Relaxed structures: I4/m Hf5Te4(100) on Fm-3m HoS(100)

3 cells of Hf5Te4(100) on 8 of HoS(100), with [001] along [001]; the film is strained by +2.4% and −3.6% in the plane and +0.2% along its normal. The learned potential PET-MAD placed the film on the substrate, for up to three pairs of terminations. DFT then relaxed up to 6 Å on each side of the interface, with the rest of the substrate held and the rest of the film rigid, and the same atoms of each slab alone.

The interface (45 Hf, 40 Ho, 40 S and 36 Te atoms), relaxed in r2SCAN+rVV10:
161
Lattice="7.7177 7.7177 0 -7.7177 7.7177 0 0 0 44.8" pbc="T T F"
S -1.93 1.932 6.774
S 1.929 1.932 6.774
S -5.789 5.791 6.774
S -1.93 5.791 6.774
S 1.929 5.791 6.774
S 5.788 5.791 6.774
S -1.93 9.649 6.774
S 1.929 9.649 6.774
Ho 0 0.002 7.089
Ho -3.859 3.86 7.089
Ho 0 3.86 7.089
Ho 3.859 3.86 7.089
Ho -3.859 7.719 7.089
Ho 0 7.719 7.089
Ho 3.859 7.719 7.089
Ho 0 11.578 7.089
S -0.001 0.001 9.723
Ho -1.929 1.929 9.651
Ho 1.929 1.929 9.651
S -3.86 3.86 9.723
S -0.001 3.86 9.723
S 3.858 3.86 9.723
Ho -5.788 5.788 9.651
Ho -1.929 5.788 9.651
Ho 1.929 5.788 9.651
Ho 5.788 5.788 9.651
S -3.86 7.719 9.723
S -0.001 7.719 9.723
S 3.858 7.719 9.723
Ho -1.929 9.647 9.651
Ho 1.929 9.647 9.651
S -0.001 11.577 9.723
Ho 0 0 12.44
S -1.929 1.929 12.44
S 1.929 1.929 12.44
Ho -3.859 3.859 12.44
Ho 0 3.859 12.44
Ho 3.859 3.859 12.44
S -5.788 5.788 12.44
S -1.929 5.788 12.44
S 1.929 5.788 12.44
S 5.788 5.788 12.44
Ho -3.859 7.718 12.44
Ho 0 7.718 12.44
Ho 3.859 7.718 12.44
S -1.929 9.647 12.44
S 1.929 9.647 12.44
Ho 0 11.576 12.44
Ho 1.883 1.974 15.134
S -0.012 3.871 15.115
S 3.852 3.867 15.134
S 3.855 7.72 15.136
S 7.709 7.723 15.133
Ho -1.922 1.963 15.22
Ho -1.913 5.771 15.221
Ho 1.895 5.781 15.22
S -3.869 7.727 15.183
S -0.008 7.727 15.159
Ho -1.905 9.665 15.173
Ho 1.911 9.664 15.237
S -0.005 11.581 15.187
S 3.849 11.584 15.159
Ho -1.92 13.495 15.196
Ho 1.91 13.482 15.172
Ho -0.019 3.876 17.731
S 1.925 1.931 17.803
Ho -3.862 3.869 17.807
Ho -7.692 7.72 17.824
Ho -0.011 7.72 17.808
Ho 3.85 7.726 17.763
Ho -3.864 11.549 17.824
S -5.74 5.806 17.878
S -1.949 9.598 17.88
Ho -0.011 11.586 17.933
S -1.971 5.829 18.031
S 5.762 5.813 17.957
S -1.929 1.934 18.05
S 1.924 5.787 18.051
S 1.929 9.647 18.063
Ho -3.897 7.754 18.782
Te -6.488 7.728 20.683
Te -3.882 10.338 20.683
Te -0.703 12.267 21.025
Hf -1.249 9.583 22.007
Hf 1.98 12.812 22.006
Hf -3.547 7.393 22.135
Hf -5.608 9.455 22.834
Hf -2.994 11.93 22.862
Hf -0.367 14.557 22.86
Te 1.589 9.974 23.148
Te -3.385 4.699 23.532
Te -0.855 7.229 23.532
Hf -0.389 11.953 24.161
Hf -5.507 6.843 24.288
Hf -2.998 9.352 24.288
Te 5.119 6.445 24.645
Te -0.039 1.314 24.684
Te 2.531 3.885 24.685
Hf -0.158 9.246 25.551
Hf 2.316 11.72 25.551
Hf -2.75 6.595 25.651
Hf -5.309 9.155 26.279
Hf -2.72 11.729 26.252
Hf -0.165 14.284 26.252
Te 1.769 7.219 26.424
Te 4.336 9.786 26.424
Te -0.793 4.63 26.458
Te -5.159 6.437 27.272
Te -2.587 9.009 27.272
Te -0.014 11.582 27.272
Hf -0.676 1.947 27.458
Hf 1.897 4.519 27.458
Hf 4.469 7.092 27.458
Hf -3.171 4.428 28.076
Hf -0.598 7.001 28.076
Hf 1.974 9.574 28.076
Te 1.775 2.067 28.978
Te 4.348 4.639 28.978
Te 6.92 7.212 28.978
Hf -0.402 4.243 29.529
Hf 2.17 6.815 29.529
Hf 4.743 9.388 29.529
Te -2.583 6.415 30.077
Te -0.01 8.987 30.077
Te 2.562 11.56 30.077
Hf -0.204 1.476 30.98
Hf 2.368 4.048 30.98
Hf 4.941 6.621 30.98
Hf -2.704 3.965 31.593
Hf -0.131 6.538 31.593
Hf 2.441 9.11 31.593
Te -5.937 7.192 31.783
Te -3.364 9.765 31.783
Te -0.792 12.337 31.783
Te -0.016 3.855 32.595
Te 2.556 6.427 32.595
Te 5.129 9 32.595
Hf -3.212 7.041 32.807
Hf -0.639 9.614 32.807
Hf 1.933 12.187 32.807
Hf -5.771 9.602 33.416
Hf -3.199 12.174 33.416
Hf -0.626 14.747 33.416
Te -3.312 4.567 34.37
Te -0.74 7.14 34.37
Te 1.833 9.712 34.37
Hf -5.558 6.815 34.795
Hf -2.985 9.388 34.795
Hf -0.413 11.96 34.795
Te -0.013 1.272 35.495
Te 2.559 3.845 35.495
Te 5.132 6.417 35.495
Hf -2.959 6.785 36.139
Hf -0.387 9.358 36.139
Hf 2.186 11.93 36.139
Hf -5.144 8.975 36.728
Hf -2.572 11.548 36.728
Hf 0.001 14.12 36.728
Te -5.142 6.398 37.993
Te -2.57 8.971 37.993
Te 0.003 11.543 37.993

The strained slab of I4/m Hf5Te4(100) alone (45 Hf and 36 Te atoms), relaxed in r2SCAN+rVV10:
81
Lattice="7.7177 7.7177 0 -7.7177 7.7177 0 0 0 30.72" pbc="T T F"
Te -6.065 7.389 6.607
Te -3.546 9.908 6.606
Te -0.862 12.422 7.184
Hf -3.532 7.375 8.278
Hf -1.181 9.703 8.27
Hf 1.858 12.742 8.269
Hf -5.532 9.375 8.825
Hf -3.176 11.746 8.841
Hf -0.186 14.736 8.842
Te 1.589 9.971 9.399
Te -3.4 4.724 9.644
Te -0.882 7.242 9.644
Hf -0.443 12.003 10.258
Hf -5.515 6.862 10.442
Hf -3.019 9.358 10.441
Te 5.14 6.42 10.574
Te -0.002 1.337 10.781
Te 2.506 3.845 10.78
Hf -0.159 9.227 11.693
Hf 2.333 11.719 11.693
Hf -2.747 6.589 11.784
Hf -2.726 11.775 12.329
Hf -0.214 14.287 12.329
Hf -5.314 9.158 12.407
Te 1.77 7.215 12.529
Te 4.338 9.782 12.528
Te -0.793 4.628 12.561
Te -5.163 6.438 13.381
Te -2.59 9.01 13.381
Te -0.018 11.583 13.381
Hf -0.68 1.948 13.567
Hf 1.893 4.521 13.567
Hf 4.466 7.093 13.567
Hf -3.175 4.43 14.185
Hf -0.602 7.002 14.185
Hf 1.971 9.575 14.185
Te 1.771 2.068 15.087
Te 4.344 4.641 15.087
Te 6.917 7.213 15.087
Hf -0.406 4.244 15.637
Hf 2.167 6.816 15.637
Hf 4.739 9.389 15.637
Te -2.587 6.416 16.186
Te -0.014 8.989 16.186
Te 2.559 11.561 16.186
Hf -0.208 1.477 17.089
Hf 2.364 4.05 17.089
Hf 4.937 6.622 17.089
Hf -2.707 3.966 17.702
Hf -0.135 6.539 17.702
Hf 2.438 9.111 17.702
Te -5.941 7.194 17.892
Te -3.368 9.766 17.892
Te -0.795 12.339 17.892
Te -0.02 3.856 18.704
Te 2.552 6.428 18.704
Te 5.125 9.001 18.704
Hf -3.216 7.043 18.916
Hf -0.643 9.615 18.916
Hf 1.93 12.188 18.916
Hf -5.775 9.603 19.524
Hf -3.203 12.176 19.524
Hf -0.63 14.748 19.524
Te -3.316 4.568 20.479
Te -0.743 7.141 20.479
Te 1.829 9.713 20.479
Hf -5.562 6.817 20.904
Hf -2.989 9.389 20.904
Hf -0.416 11.962 20.904
Te -0.017 1.274 21.604
Te 2.556 3.846 21.604
Te 5.128 6.419 21.604
Hf -2.963 6.787 22.248
Hf -0.39 9.359 22.248
Hf 2.182 11.932 22.248
Hf -5.148 8.976 22.837
Hf -2.576 11.549 22.837
Hf -0.003 14.121 22.837
Te -5.146 6.399 24.103
Te -2.573 8.972 24.103
Te -0.001 11.544 24.103
